Relaxed point defects in InGa3N4 (Cm)

Each is one defect in a periodic cell, named by the atoms that it adds and removes. Nearby atoms may have rearranged, and its site needn't be the most stable one. Unless it was free, the lattice is the bulk crystal's, which may come from another functional.

Mg in place of one In atom (Ga27In8MgN36, charge -1), relaxed in r2SCAN:
72
Lattice="0 -9.7984 0 9.4126 0 5.0259 -8.6812 -4.8992 5.0246" pbc="T T T"
N -1.47 -9.797 1.415
N -1.525 -6.529 1.464
N -1.526 -3.267 1.464
Ga -1.35 -11.403 2.497
Ga 4.673 -9.797 2.526
Ga -1.35 -8.19 2.497
Ga 4.677 -6.539 2.526
Ga -1.354 -4.898 2.524
Ga 4.677 -3.257 2.525
Ga -4.605 -11.436 2.913
Ga 1.412 -9.8 2.868
Ga -4.604 -8.165 2.914
Ga 1.424 -6.538 2.912
Ga -4.608 -4.901 2.917
Ga 1.424 -3.265 2.912
N -5.614 -13.065 3.47
N 0.414 -11.435 3.478
N -5.615 -9.8 3.478
N 6.433 -9.799 3.468
N 0.414 -8.166 3.479
N -5.614 -6.536 3.47
N 6.451 -6.538 3.476
N 0.417 -4.902 3.478
N 6.451 -3.262 3.476
N -2.847 -11.428 3.72
N 3.163 -9.797 3.718
N -2.847 -8.164 3.72
N 3.179 -6.532 3.729
N -2.852 -4.897 3.729
N 3.18 -3.263 3.729
In -2.651 -13.059 5.021
In 3.38 -11.423 5.022
In -2.647 -9.796 5.015
In 3.38 -8.17 5.023
In -2.651 -6.533 5.022
In 3.382 -4.896 5.022
Ga -5.893 -13.096 5.476
Ga 0.179 -11.435 5.479
Ga -5.861 -9.801 5.484
Ga 6.254 -9.8 5.48
Ga 0.178 -8.165 5.479
Ga -5.892 -6.504 5.477
Ga 6.21 -6.537 5.482
Ga 0.175 -4.9 5.481
Ga 6.21 -3.265 5.481
N -6.806 -11.432 6.024
N -0.772 -9.8 6.027
N -6.805 -8.169 6.024
N 5.26 -8.174 6.021
N -0.775 -6.533 6.026
N -6.874 -4.901 5.982
N 5.259 -4.901 6.022
N -0.775 -3.268 6.027
N 5.26 -1.629 6.02
N -4.189 -13.065 6.477
N 1.856 -11.435 6.496
N -4.171 -9.797 6.488
N 1.855 -8.158 6.497
N -4.189 -6.529 6.478
N 1.857 -4.897 6.478
Ga 2 -13.079 7.583
Ga 2.018 -9.797 7.563
Ga 1.999 -6.512 7.584
Ga -1.219 -9.8 7.949
Ga -1.189 -13.083 7.965
Ga -1.188 -6.515 7.965
N 0.535 -13.127 8.798
N 0.529 -9.796 8.774
N 0.534 -6.462 8.799
Mg 0.722 -14.693 10.039
In 0.728 -11.471 10.037
In 0.728 -8.119 10.038

Mg in place of one In atom (Ga27In8MgN36, charge +1), loosely relaxed in r2SCAN:
72
Lattice="0 -9.7984 0 9.4126 0 5.0259 -8.6812 -4.8992 5.0246" pbc="T T T"
Mg 0.047 -9.796 0.379
N 1.885 -9.802 1.066
N -1.505 -6.574 1.434
N -1.501 -3.221 1.432
N -1.552 -9.797 1.507
Ga -1.313 -4.896 2.474
Ga -1.375 -11.408 2.562
Ga 4.594 -9.798 2.564
Ga -1.375 -8.186 2.563
Ga -4.609 -11.448 2.937
Ga -4.611 -8.155 2.936
Ga 1.428 -6.557 2.904
Ga -4.579 -4.903 2.88
Ga 1.427 -3.247 2.903
Ga 1.424 -9.802 2.972
N 0.438 -4.902 3.424
N 0.405 -11.442 3.509
N -5.61 -9.802 3.486
N 6.327 -9.801 3.505
N 0.406 -8.161 3.509
N -5.615 -6.506 3.477
N -5.615 -3.299 3.476
N 3.196 -6.58 3.691
N -2.817 -4.897 3.663
N 3.195 -3.219 3.691
N -2.868 -11.446 3.763
N 3.14 -9.801 3.828
N -2.869 -8.15 3.76
In 3.473 -4.9 4.897
In -2.659 -9.795 5.032
In -2.647 -6.498 5.012
In -2.646 -3.299 5.015
In 3.347 -11.456 5.087
In 3.347 -8.141 5.085
Ga 0.206 -4.904 5.42
Ga -5.857 -13.114 5.485
Ga 0.151 -11.451 5.506
Ga -5.859 -9.801 5.474
Ga 6.201 -9.8 5.518
Ga 0.15 -8.154 5.505
Ga 6.213 -6.56 5.478
Ga -5.854 -6.489 5.485
Ga 6.215 -3.244 5.48
N -6.815 -11.463 5.987
N 5.24 -11.443 6.048
N -0.776 -9.802 6.037
N 5.238 -8.158 6.047
N -6.815 -8.139 5.987
N -0.772 -6.505 6.02
N 5.298 -4.902 5.985
N -0.77 -3.303 6.021
N 1.946 -4.901 6.309
N -4.171 -13.091 6.478
N -4.178 -9.797 6.518
N -4.168 -6.506 6.479
N 1.799 -11.485 6.6
N 1.8 -8.118 6.595
Ga -3.974 -11.472 7.534
Ga -3.972 -8.123 7.536
Ga 2.067 -6.398 7.517
Ga 2.067 -3.405 7.52
Ga 2.039 -9.798 7.589
Ga -1.265 -13.204 7.915
Ga -1.217 -9.801 7.941
Ga -1.268 -6.402 7.913
N -2.152 -11.486 8.502
N -2.155 -8.121 8.504
N 0.519 -13.867 8.613
N 0.518 -5.747 8.616
N 0.532 -9.791 8.797
In 0.732 -11.505 10.029
In 0.734 -8.069 10.022
